Relaxed structures: Au(111) on Na2O(111) (antifluorite structure)

The metal film is strained to fit the substrate, and the learned potential PET-MAD placed it. DFT then relaxed the substrate's upper half and the film's two nearest planes, with the rest of the film rigid.

The substrate's slab alone (24 Na and 12 O atoms), relaxed in r2SCAN+rVV10:
36
Lattice="7.7469 0 0 3.8734 6.709 0 0 0 29.1265" pbc="T T F"
Na 3.872 2.235 5.5
Na 7.745 2.235 5.5
Na 5.809 5.589 5.5
Na 9.682 5.589 5.5
O 1.935 1.117 6.307
O 5.809 1.117 6.307
O 3.872 4.471 6.307
O 7.745 4.471 6.307
Na 1.935 3.353 7.095
Na 5.809 3.353 7.095
Na 3.872 6.707 7.095
Na 7.745 6.707 7.095
Na 1.937 1.118 8.681
Na 5.81 1.118 8.681
Na 3.873 4.472 8.681
Na 7.747 4.472 8.681
O 0 0 9.472
O 3.873 0 9.472
O 1.937 3.354 9.472
O 5.81 3.354 9.472
Na 3.873 2.236 10.263
Na 7.747 2.236 10.263
Na 5.81 5.59 10.263
Na 9.683 5.59 10.263
Na 5.809 3.353 11.848
Na 9.682 3.353 11.848
Na 7.745 6.708 11.848
Na 11.619 6.708 11.848
O 3.872 2.234 12.636
O 7.745 2.234 12.636
O 5.808 5.589 12.636
O 9.682 5.589 12.636
Na 1.934 1.116 13.443
Na 5.807 1.116 13.443
Na 3.87 4.471 13.443
Na 7.744 4.471 13.443

The strained film alone (28 Au atoms), relaxed in r2SCAN+rVV10:
28
Lattice="7.7469 0 0 3.8734 6.709 0 0 0 29.1265" pbc="T T F"
Au 2.998 0.67 15.778
Au 5.764 1.628 15.778
Au 8.531 2.587 15.778
Au 3.551 3.545 15.778
Au 6.318 4.503 15.778
Au 9.085 5.462 15.778
Au 4.104 6.42 15.778
Au 4.66 0.346 18.125
Au 7.427 1.304 18.125
Au 2.447 2.263 18.125
Au 5.213 3.221 18.125
Au 7.98 4.18 18.125
Au 3 5.138 18.125
Au 5.767 6.097 18.125
Au 6.331 0.018 20.423
Au 1.351 0.977 20.423
Au 4.118 1.935 20.423
Au 6.884 2.894 20.423
Au 9.651 3.852 20.423
Au 4.671 4.81 20.423
Au 7.438 5.769 20.423
Au 3.011 0.657 22.79
Au 5.778 1.616 22.79
Au 8.544 2.574 22.79
Au 3.564 3.533 22.79
Au 6.331 4.491 22.79
Au 9.098 5.449 22.79
Au 4.118 6.408 22.79
